Relaxed structures from a DFT study of a free-standing (112) film of 8 cation layers cut from tetragonal (P42/nmc) ZrO2; indexed on a 3.6 × 3.6 × 5.2 Å cell, at -1.5% biaxial strain, bare

They can include metastable forms, forms that only their symmetry keeps from distorting, and reference structures, such as a clean host or a free molecule. Many lattices were held, and may come from another functional. Learned potentials proposed many of the starting structures, and made any amorphous part.

A bulk crystal (ZrO2), relaxed in r2SCAN+rVV10 with the lattice of the film's plane held:
{"group": "C2/c", "cell": {"a": 5.096, "b": 5.007, "c": 5.206, "beta": 91.86}, "sites": [["O", "8f", 0.25, 0.4995, 0.0495], ["Zr", "4e", 0, 0.2565, 0.25]]}

A film (32 O and 16 Zr atoms), relaxed in r2SCAN+rVV10:
48
Lattice="5.0075 0 0 0 7.1658 0 0 0 28.2" pbc="T T F"
O 1.76 2.083 7.004
O 3.942 5.446 7.406
O 1.533 5.849 7.679
Zr 2.602 0.484 7.771
Zr 2.681 3.869 7.787
O 4.009 2.227 7.876
Zr 0.111 5.706 9.093
O 1.282 3.725 9.274
O 3.84 0.155 9.448
O 1.36 0.653 9.44
Zr 4.904 2.162 9.642
O 3.756 4.139 9.662
O 1.053 5.656 11.037
O 3.566 2.058 11.179
Zr 2.368 0.356 11.333
Zr 2.397 4.047 11.337
O 1.089 2.359 11.506
O 3.474 5.881 11.685
O 1.136 0.256 12.979
O 3.641 3.82 13.036
Zr 4.907 2.23 13.196
Zr 4.86 5.803 13.181
O 1.171 4.215 13.298
O 3.642 0.611 13.359
O 1.14 2.089 14.842
O 3.676 5.65 14.903
Zr 2.405 0.469 15.006
Zr 2.359 4.063 15.016
O 3.643 2.445 15.221
O 1.138 6.047 15.162
O 0.978 3.986 16.516
O 3.598 0.341 16.693
Zr 4.878 2.346 16.865
Zr 4.906 5.819 16.864
O 1.069 0.643 17.021
O 3.566 4.21 17.165
O 1.26 5.727 18.538
Zr 2.407 0.538 18.558
O 3.871 2.047 18.759
O 1.344 2.545 18.753
O 3.794 6.142 18.928
Zr 2.624 4.159 19.109
O 1.511 0.474 20.325
Zr 0.104 2.211 20.428
Zr 0.186 5.994 20.414
O 4.049 4.017 20.521
O 1.452 4.424 20.796
O 4.268 0.615 21.196
